Relaxed point defects in TaMoC (P-3m1)

Each is one defect in a periodic cell, named by the atoms that it adds and removes. Nearby atoms may have rearranged, and its site needn't be the most stable one. Unless it was free, the lattice is the bulk crystal's, which may come from another functional.

Cu in place of one Ta atom (C18CuMo18Ta17), relaxed in r2SCAN:
54
Lattice="-9.2696 0 0 4.6348 -8.0277 0 0 0 9.5175" pbc="T T T"
C -1.548 -8.026 0.006
C 1.548 -8.026 0.006
C 0 -5.359 0.01
C -7.719 -2.672 0.01
C -4.635 -2.679 0.006
C -1.551 -2.672 0.01
Ta -1.585 -6.232 1.239
Ta 1.585 -6.232 1.239
Ta -6.17 -3.608 1.239
Ta -3.099 -3.608 1.239
Ta -7.755 -0.864 1.239
Ta -4.635 -0.892 1.243
Ta -1.515 -0.864 1.239
Ta 0 -3.568 1.25
Cu -4.635 -6.244 1.352
Mo -3.061 -7.153 3.61
Mo 3.061 -7.153 3.61
Mo 0 -7.137 3.609
Mo -1.548 -4.462 3.602
Mo 1.548 -4.462 3.602
Mo -4.635 -4.426 3.61
Mo -6.178 -1.783 3.609
Mo -3.091 -1.783 3.609
Mo 0 -1.78 3.602
C -4.635 -8.017 4.759
C -1.549 -8.025 4.751
C 1.549 -8.025 4.751
C -6.171 -5.357 4.759
C -3.099 -5.357 4.759
C 0 -5.359 4.759
C -7.719 -2.672 4.759
C -4.635 -2.681 4.751
C -1.551 -2.672 4.759
Mo -4.635 -6.244 5.902
Mo -1.547 -6.244 5.914
Mo 1.547 -6.244 5.914
Mo -6.179 -3.57 5.914
Mo -3.091 -3.57 5.914
Mo 0 -3.568 5.905
Mo -7.726 -0.89 5.914
Mo -4.635 -0.892 5.896
Mo -1.544 -0.89 5.914
Ta -1.525 -4.448 8.244
Ta 1.525 -4.448 8.244
Ta 0 -1.807 8.244
Ta -3.114 -7.122 8.292
Ta 0 -7.131 8.271
Ta 3.114 -7.122 8.292
Ta -4.635 -4.488 8.292
Ta -6.184 -1.786 8.271
Ta -3.086 -1.786 8.271
C -3.072 -5.341 9.498
C 3.072 -5.341 9.498
C 0 -0.021 9.498

Cu in place of one Mo atom (C18CuMo17Ta18), relaxed in r2SCAN:
54
Lattice="-9.2696 0 0 4.6348 -8.0277 0 0 0 9.5175" pbc="T T T"
C -3.091 -5.352 0.004
C 3.091 -5.352 0.004
C 0 0.001 0.004
Ta -1.548 -6.249 1.247
Ta 1.548 -6.249 1.247
Ta -6.173 -3.568 1.247
Ta -3.096 -3.568 1.247
Ta 0 -3.568 1.226
Ta -7.722 -0.886 1.247
Ta -4.635 -0.892 1.238
Ta -1.548 -0.886 1.247
Ta -4.635 -6.244 1.258
Mo -3.108 -7.125 3.615
Mo 0 -7.148 3.607
Mo 3.108 -7.125 3.615
Mo -4.635 -4.481 3.615
Mo -1.538 -4.456 3.593
Mo 1.538 -4.456 3.593
Mo -6.169 -1.778 3.607
Mo -3.1 -1.778 3.607
Mo 0 -1.792 3.593
C -1.551 -8.024 4.763
C 1.551 -8.024 4.763
C -3.087 -5.35 4.757
C 0 -5.355 4.755
C 3.087 -5.35 4.757
C -7.722 -2.674 4.755
C -4.635 -2.683 4.763
C -1.548 -2.674 4.755
C 0 -0.003 4.757
Mo -1.542 -6.229 5.894
Mo 1.542 -6.229 5.894
Mo -6.194 -3.573 5.894
Mo -3.076 -3.573 5.894
Mo 0 -3.568 5.909
Mo -7.736 -0.902 5.894
Mo -4.635 -0.892 5.929
Mo -1.534 -0.902 5.894
Cu -4.635 -6.244 6.054
Ta -3.089 -7.136 8.276
Ta 0 -7.138 8.273
Ta 3.089 -7.136 8.276
Ta -4.635 -4.459 8.276
Ta -1.545 -4.46 8.262
Ta 1.545 -4.46 8.262
Ta -6.177 -1.783 8.273
Ta -3.092 -1.783 8.273
Ta 0 -1.784 8.262
C -1.556 -8.021 9.512
C 1.556 -8.021 9.512
C 0 -5.36 9.514
C -7.718 -2.672 9.514
C -4.635 -2.689 9.512
C -1.552 -2.672 9.514

Cu in place of one C atom (C17CuMo18Ta18), relaxed in r2SCAN:
54
Lattice="-9.2696 0 0 4.6348 -8.0277 0 0 0 9.5175" pbc="T T T"
C -3.088 -5.348 0
C 3.088 -5.348 0
C -4.635 -2.676 0.029
C -1.547 -2.68 0
C 1.547 -2.68 0
C -6.176 0 0
C -3.094 0 0
C 0 0 0
Ta -4.635 -6.246 1.246
Ta -1.53 -6.235 1.23
Ta 1.53 -6.235 1.23
Ta 0 -3.585 1.23
Ta -7.727 -0.891 1.246
Ta -1.543 -0.891 1.246
Ta -6.186 -3.571 1.267
Ta -3.084 -3.571 1.267
Ta -4.635 -0.885 1.267
Mo -2.945 -7.052 3.477
Mo 2.945 -7.052 3.477
Mo 0 -1.951 3.477
Mo 0 -7.131 3.607
Mo -4.635 -4.47 3.607
Mo -1.541 -4.462 3.607
Mo 1.541 -4.462 3.607
Mo -6.189 -1.779 3.607
Mo -3.081 -1.779 3.607
C -4.635 -2.676 4.747
C -3.096 -5.362 4.759
C 0 -5.352 4.771
C 3.096 -5.362 4.759
C -1.539 -2.666 4.759
C 1.539 -2.666 4.759
C -6.192 0 4.759
C -3.078 0 4.759
Cu 0 0 4.759
Mo -1.554 -6.249 5.91
Mo 1.554 -6.249 5.91
Mo -6.176 -3.566 5.91
Mo -3.094 -3.566 5.91
Mo 0 -3.557 5.91
Mo -4.635 -0.897 5.91
Mo -4.635 -6.077 6.04
Mo -7.58 -0.975 6.04
Mo -1.689 -0.975 6.04
Ta -3.092 -7.137 8.271
Ta 0 -7.143 8.251
Ta 3.092 -7.137 8.271
Ta -1.551 -4.456 8.251
Ta 1.551 -4.456 8.251
Ta -4.635 -4.442 8.287
Ta -6.165 -1.793 8.287
Ta -3.105 -1.793 8.287
Ta 0 -1.781 8.271
C 0 -5.352 9.489
